Relaxed surfaces of ZrB2 (P6/mmm)

Miller indices refer to the conventional cell with roughly a = 3.2 Å, c = 3.5 Å. A slab's termination, or an adsorbate's site, needn't be the most stable one. Unless it was free, the lattice is the bulk crystal's, which may come from another functional.

A (10-11) slab (14 B and 7 Zr atoms), relaxed in r2SCAN:
21
Lattice="3.1676 0 0 1.5838 4.487 0 0 0 28.7485" pbc="T T F"
B 1.584 0.976 7.643
Zr 3.168 2.841 7.85
B 3.168 0.359 8.16
B 1.584 3.669 9.644
Zr 1.584 1.142 10.065
B 3.168 3.1 10.361
B 3.168 1.983 11.847
Zr 1.584 3.94 12.203
B 1.584 1.419 12.565
B 1.584 0.304 14.019
Zr 3.168 2.266 14.374
B 1.584 4.227 14.73
B 1.584 3.113 16.184
Zr 1.584 0.592 16.546
B 3.168 2.549 16.901
B 3.168 1.431 18.388
Zr 1.584 3.39 18.683
B 1.584 0.863 19.105
B 3.168 4.172 20.589
Zr 3.168 1.691 20.899
B 1.584 3.555 21.105

A (11-22) slab (20 B and 10 Zr atoms), relaxed in r2SCAN:
30
Lattice="4.7583 0 0 0 5.4864 0 0 0 25.6368" pbc="T T F"
Zr 0.075 0 7.548
B 2.468 0.835 7.671
B 2.468 4.652 7.671
B 1.339 1.822 8.611
Zr 3.718 2.743 8.641
B 1.339 3.664 8.611
Zr 2.662 0 9.938
B 0.288 0.908 9.858
B 0.288 4.579 9.858
B 3.977 1.834 11.018
Zr 1.593 2.743 11.02
B 3.977 3.652 11.018
B 2.922 0.915 12.238
B 2.922 4.571 12.238
Zr 0.534 0 12.251
B 1.864 1.828 13.399
Zr 4.252 2.743 13.386
B 1.864 3.659 13.399
Zr 3.193 0 14.616
B 0.809 0.909 14.619
B 0.809 4.577 14.619
Zr 2.124 2.743 15.699
B 4.498 1.835 15.779
B 4.498 3.651 15.779
Zr 1.068 0 16.996
B 3.447 0.921 17.025
B 3.447 4.565 17.025
B 2.318 1.909 17.965
B 2.318 3.578 17.965
Zr 4.712 2.743 18.089

A (11-20) slab (20 B and 10 Zr atoms), relaxed in r2SCAN:
30
Lattice="3.5508 0 0 0 5.4864 0 0 0 29.254" pbc="T T F"
Zr 0 0 7.425
B 1.775 1.888 7.588
B 1.775 3.598 7.588
B 1.775 0.9 9.051
Zr 0 2.743 9.053
B 1.775 4.587 9.051
Zr 0 0 10.662
B 1.775 1.825 10.666
B 1.775 3.661 10.666
B 1.775 0.915 12.245
B 1.775 4.572 12.245
Zr 0 2.743 12.265
Zr 0 0 13.838
B 1.775 1.828 13.834
B 1.775 3.658 13.834
B 1.775 0.915 15.42
Zr 0 2.743 15.416
B 1.775 4.571 15.42
Zr 0 0 16.989
B 1.775 1.828 17.009
B 1.775 3.658 17.009
B 1.775 0.918 18.588
Zr 0 2.743 18.592
B 1.775 4.569 18.588
Zr 0 0 20.201
B 1.775 1.844 20.203
B 1.775 3.643 20.203
B 1.775 0.855 21.666
B 1.775 4.631 21.666
Zr 0 2.743 21.828

A (10-12) slab (40 B and 20 Zr atoms), relaxed in r2SCAN:
60
Lattice="3.1676 0 0 0 13.0703 0 0 0 29.9047" pbc="T T F"
Zr 0 0.184 7.601
B 0 2.532 8.177
B 0 8.997 8.242
B 1.584 1.821 8.503
B 1.584 8.3 8.571
Zr 1.584 10.743 8.939
Zr 1.584 4.267 8.984
B 1.584 0.209 9.485
B 1.584 6.748 9.472
B 0 5.987 9.926
B 0 12.502 9.939
Zr 0 1.928 10.529
Zr 0 8.45 10.54
B 0 4.444 10.943
B 0 10.957 10.955
B 1.584 3.671 11.443
B 1.584 10.197 11.451
Zr 1.584 6.155 11.962
Zr 1.584 12.691 11.965
B 1.584 2.131 12.478
B 1.584 8.663 12.479
B 0 1.358 12.966
B 0 7.892 12.969
Zr 0 3.862 13.459
Zr 0 10.402 13.458
B 0 6.355 13.961
B 0 12.895 13.967
B 1.584 5.589 14.454
B 1.584 12.127 14.453
Zr 1.584 1.561 14.949
Zr 1.584 8.086 14.956
B 1.584 4.057 15.451
B 1.584 10.59 15.452
B 0 3.292 15.944
B 0 9.822 15.938
Zr 0 5.785 16.446
Zr 0 12.315 16.446
B 0 1.754 16.936
B 0 8.288 16.939
B 1.584 0.983 17.426
B 1.584 7.515 17.427
Zr 1.584 3.492 17.943
Zr 1.584 10.025 17.94
B 1.584 5.976 18.462
B 1.584 12.52 18.453
B 0 5.203 18.962
B 0 11.76 18.95
Zr 0 1.196 19.365
Zr 0 7.718 19.376
B 0 3.659 19.979
B 0 10.215 19.966
B 1.584 2.898 20.433
B 1.584 9.438 20.42
Zr 1.584 5.379 20.921
Zr 1.584 11.974 20.966
B 1.584 1.346 21.334
B 1.584 7.826 21.401
B 0 0.649 21.663
B 0 7.115 21.728
Zr 0 9.462 22.304
